Relaxed structures from a DFT study of the Σ75 (7-51)[11-2] symmetric tilt grain boundary in fcc Al

They can include metastable forms and reference structures, such as a clean host or a free molecule. Learned potentials proposed many of the starting structures, and made any amorphous part.

One form of the boundary (Al60), relaxed in r2SCAN:
60
Lattice="4.8924 0 0 -2.4462 7.0616 0 0 0 28.2951" pbc="T T T"
Al 4.471 1.118 0.259
Al 1.225 3.388 0.661
Al 2.867 5.668 1.057
Al 2.016 0.841 1.66
Al 3.673 3.099 2.051
Al 0.429 5.397 2.418
Al 4.433 0.57 3.097
Al 1.225 2.817 3.447
Al 2.898 5.127 3.754
Al 1.923 0.328 4.592
Al 3.663 2.574 4.868
Al 0.49 4.898 5.07
Al 4.27 0.166 6.209
Al 1.209 2.422 6.311
Al 2.971 4.776 6.388
Al 0.525 4.776 7.694
Al 3.655 2.422 7.771
Al 1.823 0.166 7.873
Al 2.936 4.898 9.012
Al 1.217 2.574 9.214
Al 4.369 0.328 9.49
Al 0.452 5.127 10.328
Al 3.671 2.817 10.635
Al 1.986 0.57 10.985
Al 2.875 5.397 11.664
Al 1.227 3.099 12.032
Al 4.462 0.841 12.422
Al 0.421 5.668 13.025
Al 3.671 3.388 13.421
Al 2.025 1.118 13.823
Al -2.025 5.944 14.407
Al 1.222 3.674 14.809
Al -0.421 1.393 15.205
Al 0.43 6.221 15.808
Al -1.227 3.962 16.198
Al 2.017 1.665 16.566
Al -1.986 6.491 17.245
Al 1.222 4.245 17.595
Al -0.452 1.934 17.902
Al 0.524 6.734 18.739
Al -1.217 4.488 19.016
Al 1.956 2.163 19.218
Al -1.823 6.896 20.357
Al -0.525 2.286 20.536
Al 1.237 4.64 20.459
Al 1.921 2.286 21.842
Al -1.209 4.64 21.919
Al 0.623 6.896 22.021
Al -0.49 2.163 23.16
Al 1.229 4.488 23.362
Al -1.923 6.734 23.638
Al 1.994 1.934 24.476
Al -1.225 4.245 24.783
Al 0.46 6.491 25.133
Al -0.429 1.665 25.812
Al 1.219 3.962 26.179
Al -2.016 6.221 26.57
Al 2.025 1.393 27.173
Al -1.225 3.674 27.569
Al 0.421 5.944 27.971

The cleaved cell (Al60), relaxed in r2SCAN with forces of up to 0.11 eV/Å left:
60
Lattice="4.8924 0 0 -2.4462 7.0616 0 0 0 41.2951" pbc="T T F"
Al 2.804 4.315 6.848
Al 1.234 2.1 7.284
Al 2.135 6.854 7.638
Al 0.365 4.635 8.063
Al 3.693 2.321 8.554
Al 2.113 0.071 8.964
Al 2.858 4.86 9.544
Al 1.224 2.611 9.993
Al 4.51 0.339 10.424
Al 0.409 5.133 10.887
Al 3.659 2.87 11.369
Al 2.044 0.606 11.807
Al 2.858 5.422 12.338
Al 1.211 3.161 12.801
Al 4.472 0.892 13.247
Al 0.407 5.714 13.742
Al 3.664 3.455 14.205
Al 2.025 1.179 14.634
Al -2.036 6 15.175
Al 1.217 3.743 15.608
Al -0.426 1.454 16.042
Al 0.418 6.277 16.607
Al -1.236 4.022 17.018
Al 2.004 1.729 17.399
Al -1.997 6.547 18.073
Al 1.202 4.305 18.432
Al -0.474 1.991 18.747
Al 0.51 6.789 19.613
Al -1.243 4.535 19.88
Al 1.928 2.214 20.074
Al 1.212 4.671 21.323
Al -1.832 6.937 21.253
Al -0.552 2.32 21.401
Al 1.902 2.305 22.716
Al -1.229 4.661 22.801
Al 0.608 6.916 22.916
Al -0.502 2.195 24.046
Al 1.217 4.507 24.249
Al -1.933 6.757 24.53
Al 1.98 1.967 25.358
Al -1.234 4.275 25.683
Al 0.446 6.519 26.039
Al -0.437 1.696 26.718
Al 1.211 3.988 27.101
Al -2.031 6.242 27.518
Al 2.018 1.407 28.084
Al -1.24 3.695 28.499
Al 0.418 5.954 28.942
Al 4.489 1.121 29.508
Al 1.214 3.399 29.931
Al 2.859 5.659 30.406
Al 2.059 0.861 30.885
Al 3.67 3.138 31.31
Al 0.416 5.389 31.749
Al 4.561 0.595 32.338
Al 1.247 2.85 32.745
Al 2.813 5.162 33.24
Al 2.131 0.319 33.668
Al 3.686 2.625 34.01
Al 0.362 4.846 34.447
